Relaxed structures: F-43m CdS(100) on I-4 Cu2ZnSnSe4(100)

4 cells of CdS(100) on 1 of Cu2ZnSnSe4(100), with [010] along [010]; the film is strained by −3.1% and −3.4% in the plane and +4.9% along its normal. The learned potential PET-MAD placed the film on the substrate, for up to three pairs of terminations. DFT then relaxed up to 6 Å on each side of the interface, with the rest of the substrate held and the rest of the film rigid, and the same atoms of each slab alone.

The interface (32 Cd, 16 Cu, 32 S, 32 Se, 8 Sn and 8 Zn atoms), relaxed in r2SCAN+rVV10:
128
Lattice="5.6784 0 0 0 11.3305 0 0 0 61.44" pbc="T T F"
Se 4.395 1.289 6.934
Se 1.311 4.441 6.857
Sn 0.035 2.936 8.32
Cu 2.566 5.009 8.647
Zn 3.072 0.709 8.705
Cu 0.001 8.505 9.556
Se 1.52 6.89 9.852
Se 4.139 10.083 9.897
Se 1.338 1.431 10.089
Se 4.228 4.235 10.057
Cu 2.819 2.809 11.39
Zn 5.675 5.664 11.397
Sn 2.82 8.485 11.432
Cu 5.63 11.252 11.391
Se 4.205 1.359 12.739
Se 1.518 4.307 12.783
Se 4.312 7.024 12.935
Se 1.321 9.972 12.89
Zn 2.839 0 14.256
Sn 0 2.833 14.256
Cu 2.839 5.665 14.256
Cu 0 8.498 14.256
Se 1.366 7.024 15.578
Se 4.357 9.972 15.622
Se 4.161 4.307 15.729
Se 1.473 1.359 15.774
Cu 0 0 17.095
Cu 2.839 2.833 17.095
Zn 0 5.665 17.095
Sn 2.839 8.498 17.095
Se 4.205 1.359 18.417
Se 1.518 4.307 18.462
Se 4.312 7.024 18.613
Se 1.321 9.972 18.568
Zn 2.839 0 19.935
Sn 0 2.833 19.935
Cu 2.839 5.665 19.935
Cu 0 8.498 19.935
Se 1.366 7.024 21.256
Se 4.357 9.972 21.301
Se 4.161 4.307 21.407
Se 1.473 1.359 21.452
Cu 0 0 22.774
Cu 2.839 2.833 22.774
Zn 0 5.665 22.774
Sn 2.839 8.498 22.774
Se 4.205 1.359 24.095
Se 1.518 4.307 24.14
Se 1.322 9.977 24.247
Se 4.311 7.018 24.288
Zn 2.817 0.028 25.616
Sn 0.003 2.826 25.611
Cu 2.868 5.633 25.615
Cu 5.672 8.5 25.597
Se 1.362 7 26.893
Se 4.365 9.988 26.958
Se 1.485 1.399 27.144
Se 4.17 4.277 27.099
Cu 5.541 0.168 28.428
Zn 0.144 5.508 28.416
Sn 2.81 8.52 28.36
Cu 2.864 2.831 28.581
S 4.246 1.456 29.726
S 1.455 4.198 29.748
Se 4.332 6.986 29.827
Se 1.324 10.072 29.788
Cd 5.659 2.805 31.254
Cd 2.967 0.157 31.381
Cd 2.723 5.525 31.42
Cd 0.038 8.539 31.495
S 1.405 1.454 32.888
S 4.284 4.219 32.889
S 1.435 7.059 32.946
S 4.244 9.95 32.938
Cd 0.03 0.035 34.441
Cd 2.839 2.836 34.433
Cd 5.648 5.642 34.448
Cd 2.846 8.508 34.458
S 4.261 1.424 35.975
S 1.422 4.256 35.975
S 4.261 7.089 35.975
S 1.422 9.922 35.975
Cd 2.841 0.007 37.512
Cd 0.002 2.84 37.512
Cd 2.841 5.673 37.512
Cd 0.002 8.505 37.512
S 1.422 1.424 39.049
S 4.261 4.256 39.049
S 1.422 7.089 39.049
S 4.261 9.922 39.049
Cd 0.002 0.007 40.586
Cd 2.841 2.84 40.586
Cd 0.002 5.673 40.586
Cd 2.841 8.505 40.586
S 4.261 1.424 42.123
S 1.422 4.256 42.123
S 4.261 7.089 42.123
S 1.422 9.922 42.123
Cd 2.841 0.007 43.66
Cd 0.002 2.84 43.66
Cd 2.841 5.673 43.66
Cd 0.002 8.505 43.66
S 1.422 1.424 45.197
S 4.261 4.256 45.197
S 1.422 7.089 45.197
S 4.261 9.922 45.197
Cd 0.002 0.007 46.734
Cd 2.841 2.84 46.734
Cd 0.002 5.673 46.734
Cd 2.841 8.505 46.734
S 4.261 1.424 48.271
S 1.422 4.256 48.271
S 4.261 7.089 48.271
S 1.422 9.922 48.271
Cd 0.005 2.852 49.8
Cd 2.825 5.66 49.809
Cd 0.005 8.517 49.8
Cd 2.825 11.325 49.809
S 1.444 1.459 51.341
S 4.294 4.287 51.344
S 1.444 7.124 51.341
S 4.294 9.952 51.344
Cd 5.432 0.363 52.843
Cd 3.186 2.595 52.834
Cd 5.432 6.029 52.843
Cd 3.186 8.26 52.834
S 4.119 1.294 54.595
S 4.119 6.959 54.595

The strained slab of F-43m CdS(100) alone (32 Cd and 32 S atoms), relaxed in r2SCAN+rVV10:
64
Lattice="5.6784 0 0 0 11.3305 0 0 0 38.4" pbc="T T F"
S 1.307 4.359 6.727
S 1.258 10.102 6.739
Cd 0.347 3.074 8.482
Cd 2.583 5.314 8.493
Cd 0.357 8.762 8.485
Cd 2.598 10.99 8.494
S 1.455 1.398 9.991
S 4.288 4.22 9.979
S 1.452 7.065 9.975
S 4.283 9.884 9.984
Cd 5.664 0.019 11.516
Cd 2.853 2.831 11.527
Cd 5.666 5.684 11.515
Cd 2.847 8.491 11.526
S 4.262 1.424 13.053
S 1.423 4.257 13.053
S 4.262 7.089 13.053
S 1.423 9.922 13.053
Cd 2.842 0.008 14.59
Cd 0.003 2.84 14.59
Cd 2.842 5.673 14.59
Cd 0.003 8.505 14.59
S 1.423 1.424 16.127
S 4.262 4.257 16.127
S 1.423 7.089 16.127
S 4.262 9.922 16.127
Cd 0.003 0.008 17.664
Cd 2.842 2.84 17.664
Cd 0.003 5.673 17.664
Cd 2.842 8.505 17.664
S 4.262 1.424 19.201
S 1.423 4.257 19.201
S 4.262 7.089 19.201
S 1.423 9.922 19.201
Cd 2.842 0.008 20.738
Cd 0.003 2.84 20.738
Cd 2.842 5.673 20.738
Cd 0.003 8.505 20.738
S 1.423 1.424 22.275
S 4.262 4.257 22.275
S 1.423 7.089 22.275
S 4.262 9.922 22.275
Cd 0.003 0.008 23.812
Cd 2.842 2.84 23.812
Cd 0.003 5.673 23.812
Cd 2.842 8.505 23.812
S 4.262 1.424 25.349
S 1.423 4.257 25.349
S 4.262 7.089 25.349
S 1.423 9.922 25.349
Cd 0.006 2.852 26.878
Cd 2.826 5.66 26.887
Cd 0.006 8.518 26.878
Cd 2.826 11.325 26.887
S 1.445 1.459 28.419
S 4.295 4.287 28.422
S 1.445 7.125 28.419
S 4.295 9.952 28.422
Cd 5.433 0.364 29.921
Cd 3.187 2.595 29.912
Cd 5.433 6.029 29.921
Cd 3.187 8.261 29.912
S 4.12 1.294 31.673
S 4.12 6.96 31.673

The interface (32 Cd, 16 Cu, 32 S, 32 Se, 8 Sn and 8 Zn atoms), relaxed in r2SCAN+rVV10:
128
Lattice="5.6784 0 0 0 11.3305 0 0 0 61.44" pbc="T T F"
Se 0.955 10.595 6.959
Se 4.841 0.908 7.086
Sn 0.591 3.031 8.169
Zn 2.81 0.097 8.471
Cu 0.47 9.152 8.689
Cu 2.75 5.533 9.332
Se 1.232 7.155 9.754
Se 4.255 9.961 9.841
Se 4.369 4.069 9.865
Se 1.506 1.418 10.039
Cu 2.875 2.86 11.331
Zn 5.605 5.606 11.284
Sn 2.828 8.493 11.342
Cu 5.67 11.322 11.254
Se 4.205 1.359 12.633
Se 1.518 4.307 12.678
Se 4.312 7.024 12.829
Se 1.321 9.972 12.785
Zn 2.839 0 14.151
Sn 0 2.833 14.151
Cu 2.839 5.665 14.151
Cu 0 8.498 14.151
Se 1.366 7.024 15.473
Se 4.357 9.972 15.517
Se 4.161 4.307 15.624
Se 1.473 1.359 15.669
Cu 0 0 16.99
Cu 2.839 2.833 16.99
Zn 0 5.665 16.99
Sn 2.839 8.498 16.99
Se 4.205 1.359 18.312
Se 1.518 4.307 18.357
Se 4.312 7.024 18.508
Se 1.321 9.972 18.463
Zn 2.839 0 19.829
Sn 0 2.833 19.829
Cu 2.839 5.665 19.829
Cu 0 8.498 19.829
Se 1.366 7.024 21.151
Se 4.357 9.972 21.196
Se 1.473 1.359 21.347
Se 4.161 4.307 21.302
Cu 0 0 22.669
Cu 2.839 2.833 22.669
Zn 0 5.665 22.669
Sn 2.839 8.498 22.669
Se 4.205 1.359 23.99
Se 1.518 4.307 24.035
Se 1.325 9.987 24.125
Se 4.31 7.02 24.184
Zn 2.81 0.025 25.507
Sn 0.015 2.823 25.515
Cu 2.865 5.635 25.513
Cu 0.004 8.513 25.466
Se 1.339 7.006 26.746
Se 4.34 9.974 26.832
Se 4.137 4.246 26.987
Se 1.429 1.322 27.075
Cu 5.115 0.394 28.164
Zn 0.051 5.558 28.285
Sn 2.796 8.477 28.253
Cu 2.943 2.622 28.427
Se 1.75 4.507 29.68
Se 4.527 7.264 29.749
S 4.563 1.733 29.805
S 1.782 9.935 29.905
Cd 5.222 10.938 31.022
Cd 2.458 2.283 31.157
Cd 5.499 4.899 31.36
Cd 2.533 8.108 31.544
S 1.089 0.95 32.733
S 3.893 3.764 32.823
S 4.09 9.607 32.844
S 1.077 6.626 32.853
Cd 5.47 2.451 34.314
Cd 2.626 5.307 34.348
Cd 2.587 11.016 34.319
Cd 5.453 8.152 34.365
S 4.031 1.059 35.869
S 1.191 3.892 35.869
S 4.031 6.724 35.869
S 1.191 9.557 35.869
Cd 2.611 2.475 37.406
Cd 5.45 5.308 37.406
Cd 2.611 8.14 37.406
Cd 5.45 10.973 37.406
S 1.191 1.059 38.943
S 4.031 3.892 38.943
S 1.191 6.724 38.943
S 4.031 9.557 38.943
Cd 5.45 2.475 40.48
Cd 2.611 5.308 40.48
Cd 5.45 8.14 40.48
Cd 2.611 10.973 40.48
S 4.031 1.059 42.017
S 1.191 3.892 42.017
S 4.031 6.724 42.017
S 1.191 9.557 42.017
Cd 2.611 2.475 43.554
Cd 5.45 5.308 43.554
Cd 2.611 8.14 43.554
Cd 5.45 10.973 43.554
S 1.191 1.059 45.091
S 4.031 3.892 45.091
S 1.191 6.724 45.091
S 4.031 9.557 45.091
Cd 5.45 2.475 46.628
Cd 2.611 5.308 46.628
Cd 5.45 8.14 46.628
Cd 2.611 10.973 46.628
S 4.031 1.059 48.165
S 1.191 3.892 48.165
S 4.031 6.724 48.165
S 1.191 9.557 48.165
Cd 2.594 2.488 49.703
Cd 5.453 5.296 49.694
Cd 2.594 8.153 49.703
Cd 5.453 10.961 49.694
S 1.214 1.023 51.235
S 4.064 3.861 51.238
S 1.214 6.689 51.235
S 4.064 9.526 51.238
Cd 5.202 2.119 52.736
Cd 2.955 5.553 52.728
Cd 5.202 7.785 52.736
Cd 2.955 11.218 52.728
S 3.888 1.188 54.489
S 3.888 6.854 54.489

The interface (32 Cd, 16 Cu, 32 S, 32 Se, 8 Sn and 8 Zn atoms), relaxed in r2SCAN+rVV10:
128
Lattice="5.6784 0 0 0 11.3305 0 0 0 61.44" pbc="T T F"
Se 1.311 4.441 6.978
Se 4.395 1.289 7.056
Sn 0.035 2.936 8.441
Zn 3.072 0.709 8.826
Cu 2.566 5.009 8.768
Cu 0.001 8.505 9.677
Se 1.52 6.89 9.974
Se 4.139 10.083 10.018
Se 1.338 1.431 10.21
Se 4.228 4.235 10.178
Cu 2.819 2.809 11.511
Zn 5.675 5.664 11.519
Cu 5.63 11.252 11.512
Sn 2.82 8.485 11.553
Se 4.205 1.359 12.86
Se 1.518 4.307 12.905
Se 1.321 9.972 13.011
Se 4.312 7.024 13.056
Zn 2.839 0 14.377
Sn 0 2.833 14.377
Cu 2.839 5.665 14.377
Cu 0 8.498 14.377
Se 1.366 7.024 15.699
Se 4.357 9.972 15.744
Se 1.473 1.359 15.895
Se 4.161 4.307 15.85
Cu 0 0 17.217
Cu 2.839 2.833 17.217
Zn 0 5.665 17.217
Sn 2.839 8.498 17.217
Se 4.205 1.359 18.538
Se 1.518 4.307 18.583
Se 4.312 7.024 18.734
Se 1.321 9.972 18.69
Zn 2.839 0 20.056
Sn 0 2.833 20.056
Cu 2.839 5.665 20.056
Cu 0 8.498 20.056
Se 1.366 7.024 21.377
Se 4.357 9.972 21.422
Se 4.161 4.307 21.529
Se 1.473 1.359 21.574
Cu 0 0 22.895
Cu 2.839 2.833 22.895
Zn 0 5.665 22.895
Sn 2.839 8.498 22.895
Se 4.205 1.359 24.217
Se 1.518 4.307 24.261
Se 4.312 7.008 24.412
Se 1.32 9.973 24.367
Sn 0.034 2.807 25.711
Cu 0.032 8.455 25.745
Zn 2.826 0.017 25.763
Cu 2.906 5.562 25.762
Se 1.508 7.082 27.043
Se 4.271 9.866 27.06
Se 1.291 1.216 27.327
Se 4.37 4.379 27.267
Cu 2.813 2.823 27.67
Zn 5.465 6.328 28.424
Cu 0.202 10.635 28.495
Sn 2.787 8.594 28.804
Se 4.068 6.875 30.176
Se 1.649 10.326 30.211
Cd 0.075 8.604 31.842
Cd 0.019 2.845 32.425
S 1.683 1.236 32.642
S 4.056 4.482 32.616
S 1.614 6.914 32.618
S 4.12 10.167 32.67
Cd 2.878 8.517 34.128
Cd 2.871 2.875 34.243
Cd 5.677 5.776 34.176
Cd 0.067 11.285 34.221
S 4.323 1.446 35.724
S 1.409 4.299 35.715
S 4.272 7.139 35.74
S 1.486 9.904 35.748
Cd 2.872 0.033 37.258
Cd 0.032 2.866 37.258
Cd 2.872 5.699 37.258
Cd 0.032 8.531 37.258
S 1.452 1.45 38.795
S 4.291 4.282 38.795
S 1.452 7.115 38.795
S 4.291 9.948 38.795
Cd 0.032 0.033 40.332
Cd 2.872 2.866 40.332
Cd 0.032 5.699 40.332
Cd 2.872 8.531 40.332
S 4.291 1.45 41.869
S 1.452 4.282 41.869
S 4.291 7.115 41.869
S 1.452 9.948 41.869
Cd 2.872 0.033 43.406
Cd 0.032 2.866 43.406
Cd 2.872 5.699 43.406
Cd 0.032 8.531 43.406
S 1.452 1.45 44.943
S 4.291 4.282 44.943
S 1.452 7.115 44.943
S 4.291 9.948 44.943
Cd 0.032 0.033 46.48
Cd 2.872 2.866 46.48
Cd 0.032 5.699 46.48
Cd 2.872 8.531 46.48
S 4.291 1.45 48.017
S 1.452 4.282 48.017
S 4.291 7.115 48.017
S 1.452 9.948 48.017
Cd 2.872 0.033 49.554
Cd 0.032 2.866 49.554
Cd 2.872 5.699 49.554
Cd 0.032 8.531 49.554
S 1.461 1.442 51.077
S 4.286 4.293 51.076
S 1.461 7.108 51.077
S 4.286 9.958 51.076
Cd 0.031 0.037 52.629
Cd 2.869 2.874 52.625
Cd 0.031 5.702 52.629
Cd 2.869 8.539 52.625
S 4.514 1.68 54.184
S 1.239 4.072 54.191
S 4.514 7.346 54.184
S 1.239 9.738 54.191
Cd 2.878 0.043 54.444
Cd 2.878 5.709 54.444

The strained slab of F-43m CdS(100) alone (32 Cd and 32 S atoms), relaxed in r2SCAN+rVV10:
64
Lattice="5.6784 0 0 0 11.3305 0 0 0 35.84" pbc="T T F"
Cd 0.032 2.868 6.884
Cd 0.032 8.533 6.884
S 1.674 1.234 7.132
S 4.078 4.508 7.137
S 1.674 6.9 7.132
S 4.078 10.173 7.137
Cd 0.038 0.039 8.7
Cd 2.873 2.869 8.696
Cd 0.038 5.705 8.7
Cd 2.874 8.535 8.696
S 4.305 1.468 10.247
S 1.45 4.281 10.247
S 4.304 7.133 10.246
S 1.45 9.946 10.247
Cd 2.877 0.041 11.77
Cd 0.038 2.874 11.77
Cd 2.877 5.707 11.77
Cd 0.038 8.539 11.77
S 1.458 1.458 13.307
S 4.297 4.29 13.307
S 1.458 7.123 13.307
S 4.297 9.956 13.307
Cd 0.038 0.041 14.844
Cd 2.877 2.874 14.844
Cd 0.038 5.707 14.844
Cd 2.877 8.539 14.844
S 4.297 1.458 16.381
S 1.458 4.29 16.381
S 4.297 7.123 16.381
S 1.458 9.956 16.381
Cd 2.877 0.041 17.918
Cd 0.038 2.874 17.918
Cd 2.877 5.707 17.918
Cd 0.038 8.539 17.918
S 1.458 1.458 19.455
S 4.297 4.29 19.455
S 1.458 7.123 19.455
S 4.297 9.956 19.455
Cd 0.038 0.041 20.992
Cd 2.877 2.874 20.992
Cd 0.038 5.707 20.992
Cd 2.877 8.539 20.992
S 4.297 1.458 22.529
S 1.458 4.29 22.529
S 4.297 7.123 22.529
S 1.458 9.956 22.529
Cd 2.877 0.041 24.066
Cd 0.038 2.874 24.066
Cd 2.877 5.707 24.066
Cd 0.038 8.539 24.066
S 1.467 1.45 25.589
S 4.291 4.301 25.588
S 1.467 7.116 25.589
S 4.291 9.966 25.588
Cd 0.037 0.045 27.141
Cd 2.874 2.882 27.137
Cd 0.037 5.71 27.141
Cd 2.874 8.547 27.137
S 4.52 1.688 28.696
S 1.245 4.08 28.703
S 4.52 7.354 28.696
S 1.245 9.745 28.703
Cd 2.884 0.051 28.956
Cd 2.884 5.717 28.956
